Relaxed structures from a DFT study of MoOCl4 adsorbed on bare θ-TaN(0001), ending in Ta

They can include metastable forms and reference structures, such as a clean host or a free molecule. Learned potentials proposed many of the starting structures, and made any amorphous part.

A slab (Cl4MoN36OTa48), relaxed in r2SCAN+rVV10 with the first 36 atoms held:
90
Lattice="10.1499 0 0 -5.0749 8.79 0 0 0 30" pbc="T T F"
Ta 0 0 5
Ta 5.075 0 5
Ta 2.537 1.465 5
Ta 7.612 1.465 5
Ta 0 2.93 5
Ta 5.075 2.93 5
Ta -2.537 4.395 5
Ta 2.537 4.395 5
Ta 0 5.86 5
Ta 5.075 5.86 5
Ta -2.537 7.325 5
Ta 2.537 7.325 5
N 3.383 0 6.44
N 8.458 0 6.44
N 0.846 1.465 6.44
N 5.921 1.465 6.44
N -1.692 2.93 6.44
N 3.383 2.93 6.44
N 0.846 4.395 6.44
N 5.921 4.395 6.44
N -1.692 5.86 6.44
N 3.383 5.86 6.44
N -4.229 7.325 6.44
N 0.846 7.325 6.44
Ta 0 0 7.88
Ta 5.075 0 7.88
Ta 2.537 1.465 7.88
Ta 7.612 1.465 7.88
Ta 0 2.93 7.88
Ta 5.075 2.93 7.88
Ta -2.537 4.395 7.88
Ta 2.537 4.395 7.88
Ta 0 5.86 7.88
Ta 5.075 5.86 7.88
Ta -2.537 7.325 7.88
Ta 2.537 7.325 7.88
N 3.383 0.003 9.323
N 0.849 1.458 9.324
N 5.919 1.464 9.325
N 3.385 2.926 9.324
N 8.452 2.928 9.318
N 0.848 4.396 9.314
N 5.918 4.394 9.323
N -1.695 5.859 9.317
N 3.383 5.862 9.323
N 0.847 7.327 9.322
N 5.917 7.326 9.327
N 3.384 8.789 9.326
Ta 0.003 2.931 10.74
Ta 5.072 0.004 10.773
Ta 2.537 1.463 10.78
Ta 7.607 1.459 10.771
Ta 5.076 2.925 10.778
Ta 2.545 4.396 10.762
Ta 7.607 4.395 10.761
Ta -0.004 5.859 10.756
Ta 5.074 5.858 10.773
Ta -2.542 7.326 10.763
Ta 2.535 7.328 10.773
Ta -5.074 8.787 10.786
N 0.875 4.423 12.143
N 3.374 0.003 12.193
N 8.451 0.002 12.193
N 0.852 1.459 12.198
N 5.925 1.46 12.23
N 3.376 2.928 12.19
N 8.431 2.934 12.16
N 5.923 4.39 12.19
N -1.699 5.863 12.178
N 3.379 5.856 12.189
N 0.836 7.324 12.18
N 5.933 7.297 12.188
Ta -0.006 2.984 13.544
Ta 5.038 2.985 13.647
Ta 2.498 4.361 13.647
Ta 0.014 5.924 13.622
Ta -2.514 7.306 13.623
Ta -0.025 8.755 13.649
Ta 2.513 1.448 13.736
Ta 7.669 1.474 13.655
Ta -2.522 4.417 13.656
Ta 5.083 5.812 13.662
Ta 2.539 7.283 13.657
Ta 5.053 8.781 13.718
O -1.617 2.931 14.866
Cl 5.907 1.464 15.461
Cl 4.17 7.152 15.574
Mo 0.177 1.717 15.713
Cl 2.428 1.589 16.294
Cl 8.839 1.207 17.428

A slab (Cl4MoN36OTa48), relaxed in r2SCAN+rVV10 with the first 36 atoms held:
90
Lattice="10.1499 0 0 -5.0749 8.79 0 0 0 30" pbc="T T F"
Ta 0 0 5
Ta 5.075 0 5
Ta 2.537 1.465 5
Ta 7.612 1.465 5
Ta 0 2.93 5
Ta 5.075 2.93 5
Ta -2.537 4.395 5
Ta 2.537 4.395 5
Ta 0 5.86 5
Ta 5.075 5.86 5
Ta -2.537 7.325 5
Ta 2.537 7.325 5
N 3.383 0 6.44
N 8.458 0 6.44
N 0.846 1.465 6.44
N 5.921 1.465 6.44
N -1.692 2.93 6.44
N 3.383 2.93 6.44
N 0.846 4.395 6.44
N 5.921 4.395 6.44
N -1.692 5.86 6.44
N 3.383 5.86 6.44
N -4.229 7.325 6.44
N 0.846 7.325 6.44
Ta 0 0 7.88
Ta 5.075 0 7.88
Ta 2.537 1.465 7.88
Ta 7.612 1.465 7.88
Ta 0 2.93 7.88
Ta 5.075 2.93 7.88
Ta -2.537 4.395 7.88
Ta 2.537 4.395 7.88
Ta 0 5.86 7.88
Ta 5.075 5.86 7.88
Ta -2.537 7.325 7.88
Ta 2.537 7.325 7.88
N 8.458 0.003 9.322
N 0.845 1.462 9.32
N 5.923 1.464 9.326
N 3.382 2.927 9.32
N 8.454 2.93 9.327
N 0.846 4.394 9.317
N 5.922 4.395 9.329
N -1.695 5.856 9.321
N 3.388 5.861 9.322
N 0.847 7.327 9.319
N 5.917 7.321 9.327
N -1.693 8.787 9.32
Ta 2.533 1.459 10.761
Ta 7.612 1.47 10.782
Ta -0.005 2.932 10.765
Ta 5.072 2.924 10.765
Ta 2.54 4.394 10.756
Ta 7.613 4.391 10.785
Ta -0.001 5.859 10.755
Ta 5.078 5.856 10.785
Ta -2.542 7.321 10.767
Ta 2.543 7.329 10.761
Ta 0.003 8.789 10.765
Ta 5.073 8.788 10.769
N 8.456 0.011 12.191
N 0.844 1.471 12.174
N 5.934 1.452 12.192
N -1.684 2.931 12.198
N 3.337 2.922 12.157
N 0.856 4.402 12.171
N 5.923 4.383 12.224
N -1.68 5.863 12.175
N 3.381 5.867 12.182
N 0.848 7.321 12.167
N 5.908 7.323 12.219
N -1.691 8.782 12.173
Ta -0.014 0.043 13.626
Ta 2.529 1.486 13.642
Ta 0.048 2.932 13.632
Ta 5.058 2.933 13.614
Ta 2.509 4.42 13.626
Ta 0.026 5.895 13.617
Ta -2.477 7.312 13.622
Ta 2.522 7.328 13.616
Ta 5.019 5.819 13.688
Ta -0.049 8.744 13.655
Ta 7.64 1.417 13.753
Ta -2.459 4.418 13.769
Cl -4.178 7.371 15.456
Cl 4.202 1.387 15.618
O -2.504 4.383 15.736
Mo 6.072 3.406 15.865
Cl 7.458 1.457 16.223
Cl 4.446 4.686 16.869

A slab (Cl4MoN36OTa48), relaxed in r2SCAN+rVV10 with the first 36 atoms held:
90
Lattice="10.1499 0 0 -5.0749 8.79 0 0 0 30" pbc="T T F"
Ta 0 0 5
Ta 5.075 0 5
Ta 2.537 1.465 5
Ta 7.612 1.465 5
Ta 0 2.93 5
Ta 5.075 2.93 5
Ta -2.537 4.395 5
Ta 2.537 4.395 5
Ta 0 5.86 5
Ta 5.075 5.86 5
Ta -2.537 7.325 5
Ta 2.537 7.325 5
N 3.383 0 6.44
N 8.458 0 6.44
N 0.846 1.465 6.44
N 5.921 1.465 6.44
N -1.692 2.93 6.44
N 3.383 2.93 6.44
N 0.846 4.395 6.44
N 5.921 4.395 6.44
N -1.692 5.86 6.44
N 3.383 5.86 6.44
N -4.229 7.325 6.44
N 0.846 7.325 6.44
Ta 0 0 7.88
Ta 5.075 0 7.88
Ta 2.537 1.465 7.88
Ta 7.612 1.465 7.88
Ta 0 2.93 7.88
Ta 5.075 2.93 7.88
Ta -2.537 4.395 7.88
Ta 2.537 4.395 7.88
Ta 0 5.86 7.88
Ta 5.075 5.86 7.88
Ta -2.537 7.325 7.88
Ta 2.537 7.325 7.88
N 3.386 0 9.323
N 8.457 0 9.32
N 0.844 1.467 9.321
N 5.921 1.463 9.325
N 3.381 2.928 9.325
N 8.457 2.928 9.326
N 0.845 4.394 9.321
N 5.92 4.396 9.328
N -1.692 5.86 9.325
N 3.388 5.858 9.324
N 0.843 7.327 9.323
N 5.921 7.319 9.325
Ta 5.077 0.002 10.774
Ta 2.531 1.465 10.766
Ta 7.61 1.457 10.769
Ta -0.002 2.93 10.769
Ta 5.071 2.926 10.764
Ta -2.535 4.398 10.766
Ta 2.535 4.394 10.767
Ta -0.001 5.862 10.765
Ta 5.079 5.854 10.783
Ta -2.537 7.324 10.769
Ta 2.54 7.323 10.758
Ta 5.075 8.788 10.759
N 3.387 0.005 12.189
N 0.832 1.465 12.185
N 5.937 1.452 12.197
N 3.328 2.927 12.174
N 8.458 2.917 12.193
N 0.842 4.393 12.185
N 5.93 4.4 12.211
N -1.683 5.883 12.199
N 3.392 5.862 12.193
N 0.857 7.328 12.183
N 5.923 7.317 12.198
N 3.395 8.775 12.175
Ta 2.485 1.408 13.649
Ta 5.018 2.956 13.601
Ta -2.501 4.404 13.623
Ta 2.469 4.432 13.641
Ta 0.098 5.877 13.635
Ta 2.576 7.298 13.614
Ta -2.527 7.398 13.639
Ta -5.054 8.761 13.614
Ta 7.648 1.409 13.671
Ta -0.038 2.915 13.665
Ta 0.028 8.78 13.677
Ta 5.079 5.882 13.758
O 8.38 2.909 14.937
Cl 3.304 2.939 15.477
Cl -1.565 5.97 15.453
Mo 6.324 3.35 15.63
Cl 6.398 0.801 15.841
Cl 5.39 5.445 16.283

A slab (Cl4MoN36OTa48), relaxed in r2SCAN+rVV10 with the first 36 atoms held:
90
Lattice="10.1499 0 0 -5.0749 8.79 0 0 0 30" pbc="T T F"
Ta 0 0 5
Ta 5.075 0 5
Ta 2.537 1.465 5
Ta 7.612 1.465 5
Ta 0 2.93 5
Ta 5.075 2.93 5
Ta -2.537 4.395 5
Ta 2.537 4.395 5
Ta 0 5.86 5
Ta 5.075 5.86 5
Ta -2.537 7.325 5
Ta 2.537 7.325 5
N 3.383 0 6.44
N 8.458 0 6.44
N 0.846 1.465 6.44
N 5.921 1.465 6.44
N -1.692 2.93 6.44
N 3.383 2.93 6.44
N 0.846 4.395 6.44
N 5.921 4.395 6.44
N -1.692 5.86 6.44
N 3.383 5.86 6.44
N -4.229 7.325 6.44
N 0.846 7.325 6.44
Ta 0 0 7.88
Ta 5.075 0 7.88
Ta 2.537 1.465 7.88
Ta 7.612 1.465 7.88
Ta 0 2.93 7.88
Ta 5.075 2.93 7.88
Ta -2.537 4.395 7.88
Ta 2.537 4.395 7.88
Ta 0 5.86 7.88
Ta 5.075 5.86 7.88
Ta -2.537 7.325 7.88
Ta 2.537 7.325 7.88
N 3.382 0.001 9.326
N 0.85 1.461 9.319
N 5.914 1.464 9.319
N 3.38 2.929 9.326
N 8.453 2.932 9.319
N 0.848 4.399 9.327
N 5.92 4.395 9.322
N -1.689 5.86 9.328
N 3.384 5.856 9.326
N -4.227 7.323 9.321
N 0.844 7.322 9.325
N 3.384 8.785 9.316
Ta 7.605 1.462 10.749
Ta -0.004 2.925 10.743
Ta 5.072 0.002 10.77
Ta 2.539 1.461 10.776
Ta 5.063 2.932 10.769
Ta -2.542 4.402 10.771
Ta 2.541 4.397 10.783
Ta 0.006 5.86 10.786
Ta 5.075 5.856 10.77
Ta -2.535 7.324 10.774
Ta 2.539 7.322 10.765
Ta -5.073 8.787 10.76
N 8.395 2.933 12.146
N 3.382 0.005 12.208
N 0.855 1.446 12.164
N 5.913 1.463 12.173
N 3.371 2.913 12.2
N 0.835 4.395 12.202
N 5.929 4.39 12.185
N -1.679 5.855 12.208
N 3.404 5.88 12.211
N -4.216 7.324 12.184
N 0.851 7.338 12.186
N 3.385 8.786 12.166
Ta -0.07 2.851 13.54
Ta 10.144 0.002 13.635
Ta 7.575 1.403 13.611
Ta 5.126 2.913 13.634
Ta 5.186 5.866 13.642
Ta 2.547 7.37 13.627
Ta 2.528 1.523 13.74
Ta 7.629 4.324 13.694
Ta 2.499 4.384 13.694
Ta -0.018 5.885 13.707
Ta -2.525 7.347 13.653
Ta -0.005 8.758 13.663
O -0.795 4.33 14.926
Cl 3.51 5.957 15.44
Cl -0.908 7.354 15.595
Mo 1.083 3.438 15.678
Cl 2.479 1.619 16.302
Cl 0.967 4.998 17.408

A slab (Cl4MoN36OTa48), relaxed in r2SCAN+rVV10 with the first 36 atoms held:
90
Lattice="10.1499 0 0 -5.0749 8.79 0 0 0 30" pbc="T T F"
Ta 0 0 5
Ta 5.075 0 5
Ta 2.537 1.465 5
Ta 7.612 1.465 5
Ta 0 2.93 5
Ta 5.075 2.93 5
Ta -2.537 4.395 5
Ta 2.537 4.395 5
Ta 0 5.86 5
Ta 5.075 5.86 5
Ta -2.537 7.325 5
Ta 2.537 7.325 5
N 3.383 0 6.44
N 8.458 0 6.44
N 0.846 1.465 6.44
N 5.921 1.465 6.44
N -1.692 2.93 6.44
N 3.383 2.93 6.44
N 0.846 4.395 6.44
N 5.921 4.395 6.44
N -1.692 5.86 6.44
N 3.383 5.86 6.44
N -4.229 7.325 6.44
N 0.846 7.325 6.44
Ta 0 0 7.88
Ta 5.075 0 7.88
Ta 2.537 1.465 7.88
Ta 7.612 1.465 7.88
Ta 0 2.93 7.88
Ta 5.075 2.93 7.88
Ta -2.537 4.395 7.88
Ta 2.537 4.395 7.88
Ta 0 5.86 7.88
Ta 5.075 5.86 7.88
Ta -2.537 7.325 7.88
Ta 2.537 7.325 7.88
N 0.847 1.465 9.319
N 5.917 1.461 9.325
N 3.381 2.927 9.321
N 8.454 2.933 9.324
N 0.847 4.391 9.322
N 5.925 4.395 9.323
N -1.695 5.861 9.327
N 3.382 5.861 9.321
N -4.227 7.324 9.325
N 0.845 7.33 9.327
N -1.689 8.788 9.33
N 3.381 8.787 9.321
Ta 5.074 0.002 10.784
Ta 2.536 1.461 10.77
Ta 7.608 1.463 10.76
Ta -0.004 2.925 10.763
Ta 5.075 2.93 10.761
Ta -2.539 4.4 10.781
Ta 2.541 4.391 10.765
Ta 0.002 5.857 10.752
Ta 5.077 5.857 10.764
Ta -2.535 7.328 10.778
Ta 2.536 7.325 10.771
Ta 5.071 8.789 10.758
N 3.387 0.001 12.221
N 8.459 0.002 12.179
N 0.833 1.458 12.181
N 5.921 1.478 12.193
N 3.386 2.933 12.181
N 8.443 2.929 12.193
N 0.872 4.345 12.164
N 5.926 4.399 12.196
N -1.706 5.869 12.209
N 3.391 5.86 12.189
N 0.851 7.341 12.197
N 5.905 7.32 12.173
Ta 0.013 5.801 13.55
Ta 10.126 0.006 13.639
Ta 2.525 1.506 13.63
Ta 7.613 1.494 13.613
Ta -0.022 2.846 13.639
Ta 5.075 2.963 13.616
Ta 5.054 5.888 13.65
Ta 5.113 0.058 13.724
Ta 2.599 4.397 13.651
Ta 7.589 4.369 13.746
Ta -2.567 7.334 13.698
Ta 2.539 7.34 13.668
O 5.863 7.346 14.824
Cl 0.789 4.375 15.5
Cl 3.354 0.172 15.639
Mo -0.848 6.569 15.695
Cl 1.27 7.968 15.831
Cl -2.489 4.887 16.235

A slab (Cl4MoN36OTa48), relaxed in r2SCAN+rVV10 with the first 36 atoms held:
90
Lattice="10.1499 0 0 -5.0749 8.79 0 0 0 30" pbc="T T F"
Ta 0 0 5
Ta 5.075 0 5
Ta 2.537 1.465 5
Ta 7.612 1.465 5
Ta 0 2.93 5
Ta 5.075 2.93 5
Ta -2.537 4.395 5
Ta 2.537 4.395 5
Ta 0 5.86 5
Ta 5.075 5.86 5
Ta -2.537 7.325 5
Ta 2.537 7.325 5
N 3.383 0 6.44
N 8.458 0 6.44
N 0.846 1.465 6.44
N 5.921 1.465 6.44
N -1.692 2.93 6.44
N 3.383 2.93 6.44
N 0.846 4.395 6.44
N 5.921 4.395 6.44
N -1.692 5.86 6.44
N 3.383 5.86 6.44
N -4.229 7.325 6.44
N 0.846 7.325 6.44
Ta 0 0 7.88
Ta 5.075 0 7.88
Ta 2.537 1.465 7.88
Ta 7.612 1.465 7.88
Ta 0 2.93 7.88
Ta 5.075 2.93 7.88
Ta -2.537 4.395 7.88
Ta 2.537 4.395 7.88
Ta 0 5.86 7.88
Ta 5.075 5.86 7.88
Ta -2.537 7.325 7.88
Ta 2.537 7.325 7.88
N 0.846 1.464 9.322
N 5.922 1.466 9.315
N -1.692 2.931 9.323
N 3.379 2.929 9.318
N 0.843 4.394 9.325
N 5.922 4.399 9.321
N -1.694 5.86 9.328
N 3.382 5.864 9.323
N -4.228 7.324 9.327
N 0.847 7.319 9.325
N -1.696 8.788 9.324
N 3.385 8.786 9.324
Ta 5.081 0.002 10.75
Ta 2.537 1.465 10.767
Ta 7.618 1.466 10.758
Ta 0.001 2.927 10.77
Ta 5.071 2.931 10.754
Ta 2.532 4.393 10.763
Ta 7.608 4.397 10.773
Ta -0.002 5.855 10.778
Ta 5.072 5.865 10.774
Ta -2.541 7.32 10.778
Ta 2.535 7.324 10.78
Ta -5.073 8.785 10.773
N 5.943 1.488 12.136
N 3.394 0.01 12.189
N 8.456 0.004 12.184
N 0.855 1.46 12.187
N 3.372 2.935 12.184
N 8.451 2.918 12.187
N 0.86 4.369 12.171
N 5.912 4.396 12.177
N -1.706 5.859 12.201
N 3.369 5.865 12.194
N 0.838 7.32 12.197
N 5.923 7.32 12.227
Ta -0.023 0.058 13.635
Ta 5.072 0.086 13.58
Ta 7.577 1.428 13.643
Ta 5.079 3.006 13.608
Ta 2.551 4.404 13.632
Ta 5.035 5.837 13.649
Ta 2.556 1.49 13.666
Ta 0 2.875 13.657
Ta 7.602 4.32 13.665
Ta -0.036 5.803 13.689
Ta -2.485 7.325 13.665
Ta 2.467 7.303 13.694
O 3.454 0.01 14.911
Cl 5.887 7.348 15.457
Cl -0.915 4.234 15.599
Cl 6.785 0.029 15.661
Mo -0.242 7.351 15.721
Cl -1.576 6.903 17.57

A slab (Cl4MoN36OTa48), relaxed in rev-vdW-DF2 with the first 36 atoms held:
90
Lattice="10.1844 0 0 -5.0922 8.8199 0 0 0 30.102" pbc="T T F"
Ta 0 0 5.017
Ta 5.092 0 5.017
Ta 2.546 1.47 5.017
Ta 7.638 1.47 5.017
Ta 0 2.94 5.017
Ta 5.092 2.94 5.017
Ta -2.546 4.41 5.017
Ta 2.546 4.41 5.017
Ta 0 5.88 5.017
Ta 5.092 5.88 5.017
Ta -2.546 7.35 5.017
Ta 2.546 7.35 5.017
N 3.394 0 6.462
N 8.487 0 6.462
N 0.849 1.47 6.462
N 5.941 1.47 6.462
N -1.698 2.94 6.462
N 3.395 2.94 6.462
N 0.849 4.41 6.462
N 5.941 4.41 6.462
N -1.698 5.88 6.462
N 3.394 5.88 6.462
N -4.243 7.35 6.462
N 0.849 7.35 6.462
Ta 0 0 7.907
Ta 5.092 0 7.907
Ta 2.546 1.47 7.907
Ta 7.638 1.47 7.907
Ta 0 2.94 7.907
Ta 5.092 2.94 7.907
Ta -2.546 4.41 7.907
Ta 2.546 4.41 7.907
Ta 0 5.88 7.907
Ta 5.092 5.88 7.907
Ta -2.546 7.35 7.907
Ta 2.546 7.35 7.907
N 5.939 7.349 9.349
N 3.396 0.001 9.357
N 8.484 0.002 9.352
N 0.851 1.473 9.355
N 5.941 1.47 9.354
N 3.395 2.938 9.357
N 8.484 2.942 9.362
N 0.847 4.41 9.352
N 5.944 4.408 9.36
N -1.696 5.873 9.358
N 3.395 5.881 9.354
N 0.846 7.348 9.357
Ta -0.004 0.008 10.794
Ta 2.549 1.468 10.811
Ta 7.635 1.474 10.806
Ta 0.001 2.941 10.807
Ta 5.092 2.941 10.807
Ta 2.549 4.407 10.798
Ta 7.638 4.404 10.82
Ta 0.004 5.875 10.806
Ta 5.093 5.88 10.8
Ta -2.55 7.349 10.789
Ta 2.542 7.351 10.799
Ta 0 8.818 10.804
N 3.389 0.008 12.241
N 8.497 0.004 12.227
N 0.863 1.469 12.233
N 5.944 1.488 12.217
N 3.39 2.933 12.232
N 0.857 4.409 12.229
N -1.689 5.859 12.234
N 3.392 5.881 12.217
N 0.852 7.332 12.239
N 5.902 7.367 12.191
N -1.696 2.94 12.265
N 5.941 4.405 12.272
Ta -2.585 7.335 13.632
Ta 5.121 0.06 13.7
Ta 7.655 1.441 13.683
Ta 0.062 2.93 13.673
Ta 5.069 2.9 13.68
Ta 2.523 4.404 13.656
Ta -0.005 5.863 13.709
Ta 5.023 5.909 13.675
Ta 2.589 7.362 13.684
Ta 5.097 8.795 13.664
Ta 2.554 1.453 13.795
Ta -2.537 4.452 13.764
O -1.661 6.002 14.986
Cl 5.799 4.452 15.54
Cl -1.582 2.858 15.551
Cl 0.898 7.264 15.647
Mo -1.53 8.27 15.672
Cl 2.585 1.448 16.404

A slab (Cl4MoN36OTa48), relaxed in vdW-DF2 with the first 36 atoms held:
90
Lattice="10.427 0 0 -5.2135 9.03 0 0 0 30.819" pbc="T T F"
Ta 0 0 5.137
Ta 5.214 0 5.137
Ta 2.606 1.505 5.137
Ta 7.82 1.505 5.137
Ta 0 3.01 5.137
Ta 5.214 3.01 5.137
Ta -2.606 4.515 5.137
Ta 2.606 4.515 5.137
Ta 0 6.02 5.137
Ta 5.213 6.02 5.137
Ta -2.606 7.525 5.137
Ta 2.606 7.525 5.137
N 3.475 0 6.616
N 8.689 0 6.616
N 0.869 1.505 6.616
N 6.083 1.505 6.616
N -1.738 3.01 6.616
N 3.475 3.01 6.616
N 0.869 4.515 6.616
N 6.083 4.515 6.616
N -1.738 6.02 6.616
N 3.475 6.02 6.616
N -4.345 7.525 6.616
N 0.869 7.525 6.616
Ta 0 0 8.095
Ta 5.214 0 8.095
Ta 2.606 1.505 8.095
Ta 7.82 1.505 8.095
Ta 0 3.01 8.095
Ta 5.214 3.01 8.095
Ta -2.606 4.515 8.095
Ta 2.606 4.515 8.095
Ta 0 6.02 8.095
Ta 5.213 6.02 8.095
Ta -2.606 7.525 8.095
Ta 2.606 7.525 8.095
N 3.476 0 9.581
N 8.686 0.002 9.574
N 0.871 1.508 9.578
N 6.082 1.505 9.577
N 3.477 3.008 9.578
N 8.686 3.012 9.585
N 0.867 4.515 9.574
N 6.086 4.513 9.583
N -1.737 6.014 9.582
N 3.476 6.021 9.575
N 0.866 7.522 9.582
N 6.081 7.524 9.571
Ta -0.004 0.009 11.05
Ta -2.61 7.524 11.049
Ta 2.61 1.503 11.07
Ta 7.815 1.509 11.063
Ta 0 3.011 11.064
Ta 5.215 3.01 11.064
Ta 2.612 4.513 11.052
Ta 7.821 4.509 11.081
Ta 0.004 6.015 11.067
Ta 5.217 6.021 11.057
Ta 2.6 7.526 11.058
Ta -0.001 9.025 11.066
N 3.465 0.008 12.536
N 8.694 0.002 12.51
N 0.884 1.509 12.517
N 6.082 1.522 12.5
N 3.474 3.001 12.512
N 0.879 4.51 12.512
N -1.73 5.996 12.53
N 3.48 6.025 12.5
N 0.871 7.501 12.535
N 6.045 7.545 12.474
N 8.689 3.007 12.555
N 6.085 4.51 12.563
Ta 5.236 0.081 14.045
Ta 7.834 1.466 14.016
Ta 0.076 2.993 14.004
Ta 5.19 2.966 14.008
Ta 2.585 4.502 13.975
Ta 0.007 5.984 14.045
Ta 5.135 6.057 14.006
Ta -2.65 7.514 13.976
Ta 2.662 7.534 14.02
Ta 5.212 9 13.985
Ta 2.609 1.496 14.131
Ta -2.595 4.56 14.096
O -1.687 6.131 15.323
Cl 5.921 4.559 15.941
Cl -1.606 2.907 15.953
Cl 0.966 7.377 16.08
Mo -1.556 8.47 16.061
Cl 2.646 1.465 16.859
